Relaxed structures: Pm-3m CsPbBr3(100) on Pnma SrZrO3(010)

1 cell of CsPbBr3(100) on 1 of SrZrO3(010), with [001] along [001]; the film is strained by −0.9% and −1.7% in the plane and +0.7% along its normal. The learned potential PET-MAD placed the film on the substrate, for up to three pairs of terminations. DFT then relaxed up to 6 Å on each side of the interface, with the rest of the substrate held and the rest of the film rigid, and the same atoms of each slab alone.

The interface (12 Br, 4 Cs, 30 O, 4 Pb, 10 Sr and 10 Zr atoms), relaxed in r2SCAN+rVV10:
70
Lattice="5.782 0 0 0 5.8258 0 0 0 56" pbc="T T F"
O 3.272 2.736 7.264
O 5.402 5.648 7.263
Sr 3.007 0.238 7.408
Sr 5.671 3.154 7.412
O 1.163 1.737 9.01
O 1.73 4.651 9.009
Zr 0.014 0.02 9.264
Zr 2.879 2.931 9.264
O 4.058 1.171 9.565
O 4.616 4.085 9.566
O 0.414 0.118 11.36
Sr 5.761 2.729 11.375
O 2.478 3.032 11.361
Sr 2.914 5.641 11.374
O 4.118 1.238 13.086
O 4.555 4.151 13.086
Zr 0 0 13.399
Zr 2.891 2.913 13.399
O 1.227 1.675 13.712
O 1.664 4.588 13.712
Sr 2.855 0.178 15.449
O 3.312 2.806 15.449
Sr 0.036 3.091 15.449
O 5.361 5.718 15.449
O 1.227 1.675 17.187
O 1.664 4.588 17.187
Zr 0 0 17.5
Zr 2.891 2.913 17.5
O 4.118 1.238 17.813
O 4.555 4.151 17.813
O 0.42 0.107 19.551
Sr 5.746 2.735 19.551
O 2.47 3.02 19.551
Sr 2.927 5.648 19.551
O 4.131 1.249 21.287
O 4.548 4.16 21.277
Zr 2.885 2.908 21.587
Zr 0.007 5.815 21.593
O 1.236 1.667 21.919
O 1.667 4.589 21.902
O 3.295 2.848 23.643
Sr 2.855 0.153 23.691
Sr 0.03 3.046 23.704
O 5.375 5.727 23.652
O 1.58 4.472 25.315
O 1.363 1.566 25.371
Zr 5.767 0.022 25.646
Zr 2.904 2.947 25.625
O 4.288 1.378 25.848
O 4.582 4.15 25.887
Pb 5.562 2.886 27.773
Br 2.784 2.925 28.502
Br 0.261 5.763 28.478
Br 5.662 2.869 30.898
Cs 2.949 5.813 31.16
Br 2.859 2.89 33.837
Pb 5.75 2.89 33.837
Br 5.75 5.803 33.837
Br 5.75 2.89 36.798
Cs 2.859 5.803 36.798
Br 2.859 2.89 39.759
Pb 5.75 2.89 39.759
Br 5.75 5.803 39.759
Br 5.75 2.89 42.72
Cs 2.859 5.803 42.72
Br 2.852 2.879 45.578
Br 5.734 5.801 45.581
Pb 5.743 2.89 45.799
Cs 2.854 5.8 48.069
Br 5.726 2.879 48.711

The strained slab of Pm-3m CsPbBr3(100) alone (12 Br, 4 Cs and 4 Pb atoms), relaxed in r2SCAN+rVV10:
20
Lattice="5.782 0 0 0 5.8258 0 0 0 34.56" pbc="T T F"
Pb 5.744 2.898 6.952
Br 2.854 2.897 7.335
Br 5.745 5.81 7.311
Br 5.744 2.897 9.788
Cs 2.857 5.812 9.814
Br 2.856 2.902 12.768
Pb 5.747 2.902 12.768
Br 5.747 5.815 12.768
Br 5.747 2.902 15.729
Cs 2.856 5.815 15.729
Br 2.856 2.902 18.689
Pb 5.747 2.902 18.689
Br 5.747 5.815 18.689
Br 5.747 2.902 21.65
Cs 2.856 5.815 21.65
Br 2.849 2.891 24.508
Br 5.731 5.812 24.511
Pb 5.74 2.902 24.729
Cs 2.851 5.811 27
Br 5.722 2.89 27.641

The interface (12 Br, 4 Cs, 30 O, 4 Pb, 10 Sr and 10 Zr atoms), relaxed in r2SCAN+rVV10:
70
Lattice="5.782 0 0 0 5.8258 0 0 0 56" pbc="T T F"
O 4.189 1.306 6.989
O 4.484 4.22 6.984
Zr 5.714 0.023 7.262
Zr 2.957 2.938 7.261
O 1.35 1.535 7.484
O 1.542 4.449 7.486
Sr 2.829 0.134 9.105
Sr 0.061 3.045 9.104
O 3.302 2.832 9.215
O 5.373 5.742 9.215
O 1.225 1.672 10.942
O 1.665 4.585 10.943
Zr 2.884 2.901 11.273
Zr 0.005 5.813 11.274
O 4.118 1.238 11.572
O 4.555 4.151 11.572
O 0.42 0.107 13.31
Sr 5.746 2.735 13.31
O 2.47 3.02 13.31
Sr 2.927 5.648 13.31
O 4.118 1.238 15.048
O 4.555 4.151 15.048
Zr 0 0 15.361
Zr 2.891 2.913 15.361
O 1.227 1.675 15.674
O 1.664 4.588 15.674
Sr 2.855 0.178 17.412
O 3.312 2.806 17.412
Sr 0.036 3.091 17.412
O 5.361 5.718 17.412
O 1.227 1.675 19.149
O 1.664 4.588 19.149
Zr 0 0 19.462
Zr 2.891 2.913 19.462
O 4.118 1.238 19.775
O 4.555 4.151 19.775
O 0.412 0.099 21.522
Sr 5.754 2.737 21.499
O 2.474 3.027 21.498
Sr 2.918 5.642 21.489
O 4.087 1.187 23.267
O 4.591 4.128 23.309
Zr 0.006 0.015 23.564
Zr 2.877 2.931 23.604
O 1.17 1.711 23.839
O 1.687 4.633 23.861
Sr 2.933 0.244 25.468
O 3.289 2.712 25.538
Sr 5.682 3.093 25.474
O 5.443 5.728 25.698
Pb 5.619 0.037 28.084
Br 0.078 2.957 28.55
Br 2.759 5.757 28.538
Br 5.621 0.03 31.186
Cs 2.801 2.927 31.384
Br 2.761 0.021 34.122
Pb 5.652 0.021 34.122
Br 5.652 2.934 34.122
Br 5.652 0.021 37.083
Cs 2.761 2.934 37.083
Br 2.761 0.021 40.044
Pb 5.652 0.021 40.044
Br 5.652 2.934 40.044
Br 5.652 0.021 43.005
Cs 2.761 2.934 43.005
Br 2.754 0.01 45.862
Br 5.636 2.932 45.865
Pb 5.645 0.021 46.084
Cs 2.756 2.93 48.354
Br 5.627 0.01 48.995

The interface (12 Br, 4 Cs, 30 O, 4 Pb, 10 Sr and 10 Zr atoms), relaxed in r2SCAN+rVV10:
70
Lattice="5.782 0 0 0 5.8258 0 0 0 56" pbc="T T F"
O 3.272 2.736 7.14
O 5.402 5.648 7.139
Sr 3.007 0.238 7.284
Sr 5.671 3.154 7.288
O 1.163 1.737 8.886
O 1.73 4.651 8.885
Zr 0.014 0.02 9.14
Zr 2.879 2.931 9.14
O 4.058 1.171 9.441
O 4.616 4.085 9.442
O 0.414 0.118 11.236
O 2.478 3.032 11.237
Sr 2.914 5.641 11.25
Sr 5.761 2.729 11.251
O 4.118 1.238 12.962
O 4.555 4.151 12.962
Zr 0 0 13.275
Zr 2.891 2.913 13.275
O 1.227 1.675 13.588
O 1.664 4.588 13.588
Sr 2.855 0.178 15.325
O 3.312 2.806 15.325
Sr 0.036 3.091 15.325
O 5.361 5.718 15.325
O 1.227 1.675 17.063
O 1.664 4.588 17.063
Zr 0 0 17.376
Zr 2.891 2.913 17.376
O 4.118 1.238 17.689
O 4.555 4.151 17.689
O 0.42 0.107 19.427
Sr 5.746 2.735 19.427
O 2.47 3.02 19.427
Sr 2.927 5.648 19.427
O 4.155 1.269 21.127
O 4.524 4.184 21.133
Zr 2.892 2.896 21.445
Zr 0.001 5.811 21.479
O 1.268 1.64 21.799
O 1.636 4.551 21.8
O 3.369 2.846 23.504
O 5.345 5.78 23.542
Sr 2.827 0.104 23.596
Sr 0.076 3.017 23.602
O 1.513 4.414 25.138
O 1.411 1.525 25.165
Zr 2.94 2.941 25.421
Zr 5.74 0.027 25.535
O 4.299 1.424 25.871
O 4.429 4.291 25.856
Br 1.308 5.797 28.173
Cs 4.885 2.887 28.651
Pb 1.694 5.808 31.139
Br 1.859 2.895 31.205
Br 4.608 5.809 31.39
Cs 4.584 2.896 34.105
Br 1.693 5.809 34.105
Br 1.693 2.896 37.066
Pb 1.693 5.809 37.066
Br 4.584 5.809 37.066
Cs 4.584 2.896 40.027
Br 1.693 5.809 40.027
Br 1.693 2.896 42.988
Pb 1.693 5.809 42.988
Br 4.584 5.809 42.988
Cs 4.584 2.892 45.934
Br 1.684 5.804 45.989
Br 4.586 5.8 48.431
Br 1.688 2.89 48.453
Pb 1.694 5.804 48.843

The strained slab of Pm-3m CsPbBr3(100) alone (12 Br, 4 Cs and 4 Pb atoms), relaxed in r2SCAN+rVV10:
20
Lattice="5.782 0 0 0 5.8258 0 0 0 34.56" pbc="T T F"
Br 1.647 5.783 6.941
Cs 4.599 2.887 7.583
Pb 1.684 5.795 9.863
Br 1.691 2.883 10.031
Br 4.578 5.79 10.033
Cs 4.593 2.898 12.907
Br 1.702 5.811 12.907
Br 1.702 2.898 15.868
Pb 1.702 5.811 15.868
Br 4.593 5.811 15.868
Cs 4.593 2.898 18.829
Br 1.702 5.811 18.829
Br 1.702 2.898 21.79
Pb 1.702 5.811 21.79
Br 4.593 5.811 21.79
Cs 4.593 2.894 24.737
Br 1.693 5.807 24.791
Br 4.595 5.803 27.233
Br 1.697 2.893 27.255
Pb 1.703 5.807 27.645
